Relaxed structures from a DFT study of the etch step (*O)2SiF(OH) + HF(g) → (*O)SiF2(OH) + *OH (HF breaking the Si-O back bond) on α-quartz SiO2(0001) with 9.7 geminal silanols per nm²

They can include metastable forms and reference structures, such as a clean host or a free molecule. Learned potentials proposed many of the starting structures, and made any amorphous part.

A slab (F2H28O83Si35), relaxed in r2SCAN+rVV10 with the first 56 atoms held:
148
Lattice="12.8783 0 0 -6.4392 11.153 0 0 0 25" pbc="T T F"
O 4.898 0.035 6
H 0.004 0.703 6.009
O 0.299 1.628 6
H 8.283 2.296 6.009
O 8.578 3.222 6
H 3.683 3.89 6.009
O 3.978 4.815 6
H -0.916 5.483 6.009
O -0.621 6.408 6
H 7.363 7.076 6.009
O 7.658 8.001 6
H 2.764 8.669 6.009
O 3.058 9.595 6
H -1.836 10.263 6.009
H 6.634 0.006 6.192
H 2.035 1.599 6.192
H 10.314 3.192 6.192
H 5.714 4.786 6.192
H 1.115 6.379 6.192
H -3.484 7.972 6.192
H 4.794 9.565 6.192
O 7.541 0.274 6.441
O 2.942 1.867 6.441
O -1.658 3.46 6.441
O 6.621 5.054 6.441
O 2.022 6.647 6.441
O -2.578 8.24 6.441
O 5.701 9.833 6.441
Si 4.106 0.968 7.098
Si -0.493 2.562 7.098
Si 7.786 4.155 7.098
Si 3.186 5.748 7.098
Si -1.413 7.342 7.098
Si 6.866 8.935 7.098
Si 2.267 10.528 7.098
O 9.677 0.514 7.697
O 5.077 2.107 7.697
O 0.478 3.7 7.697
O 8.757 5.293 7.697
O 4.157 6.887 7.697
O -0.442 8.48 7.697
O -5.042 10.073 7.697
O -0.869 1.538 8.291
O 7.41 3.131 8.291
O 2.81 4.724 8.291
O -1.789 6.317 8.291
O 6.49 7.911 8.291
O 1.891 9.504 8.291
O -2.709 11.097 8.291
Si 10.744 0.739 8.89
Si 6.144 2.333 8.89
Si 1.545 3.926 8.89
Si -3.054 5.519 8.89
Si 5.224 7.113 8.89
Si 0.625 8.706 8.89
Si -3.974 10.299 8.89
O 6.629 0.91 9.471
O 2.038 2.525 9.527
O 10.298 4.105 9.494
O 5.702 5.698 9.494
O 1.118 7.295 9.49
O -3.481 8.888 9.485
O 4.783 10.47 9.476
O 10.052 1.576 10.085
O 5.477 3.162 10.103
O 0.855 4.77 10.084
O 9.145 6.379 10.096
O 4.486 7.933 10.064
O -0.064 9.538 10.091
O -4.66 11.139 10.084
Si 1.737 1.466 10.717
Si 10.002 3.066 10.695
Si 5.423 4.659 10.699
Si 0.84 6.259 10.697
Si -3.758 7.877 10.715
Si 4.426 9.426 10.658
Si -0.121 11.037 10.679
O 4.849 0.114 11.301
O 0.26 1.695 11.332
O 8.544 3.294 11.348
O 2.951 9.689 11.258
O 3.96 4.84 11.356
O -0.604 6.494 11.373
O 7.696 8.183 11.414
O 7.409 0.121 11.85
O -1.758 3.289 11.841
O 6.55 4.907 11.831
O 1.975 6.465 11.832
O -2.608 8.098 11.832
O 5.494 9.588 11.843
O 2.832 1.646 11.902
Si 2.315 10.606 12.43
Si 4.155 0.945 12.498
Si -0.448 2.598 12.467
Si 7.847 4.211 12.484
Si 3.264 5.758 12.49
Si -1.309 7.419 12.494
Si 6.858 9.042 12.502
O 9.814 0.567 12.908
O 0.6 3.711 12.981
O 8.911 5.297 13.019
O 4.339 6.827 13.017
O -0.258 8.511 13.047
O -5.145 10.305 13.005
O 5.183 2.05 13.074
O 1.97 9.723 13.741
H -5.605 10.831 13.672
O -2.617 11.093 13.718
O -0.855 1.717 13.762
O 7.396 3.334 13.76
O 2.811 4.879 13.775
O -1.756 6.546 13.779
O 6.485 8.134 13.786
Si 10.728 0.849 14.226
Si 6.177 2.423 14.299
Si 1.524 4.042 14.264
Si -3.031 5.688 14.282
Si 5.266 7.21 14.294
Si 0.764 8.797 14.276
O 1.517 7.491 14.87
O 4.953 10.704 14.89
O 6.977 1.187 14.974
O 2.202 2.747 14.987
O -2.325 4.443 15.039
O 6.055 5.977 14.988
H 1.069 6.656 15.116
H 4.533 9.854 15.113
O 9.84 1.789 15.231
H 10.161 3.556 15.167
H 5.657 5.116 15.218
Si -3.067 10.699 15.191
H 6.585 0.35 15.28
H 8.886 1.59 15.251
H -0.335 4.794 15.267
O 0.628 4.944 15.293
H 8.019 6.517 15.269
O 8.979 6.678 15.254
H 3.371 7.838 15.281
O 4.32 8.056 15.323
H 1.644 2.104 15.435
H 4.378 3.12 15.433
O 5.319 3.335 15.354
H -3.323 8.373 15.417
O -0.011 9.654 15.429
F -4.559 11.137 15.51
O -2.78 9.174 15.576
H -0.862 9.293 15.726
F 4.248 0.415 16.185
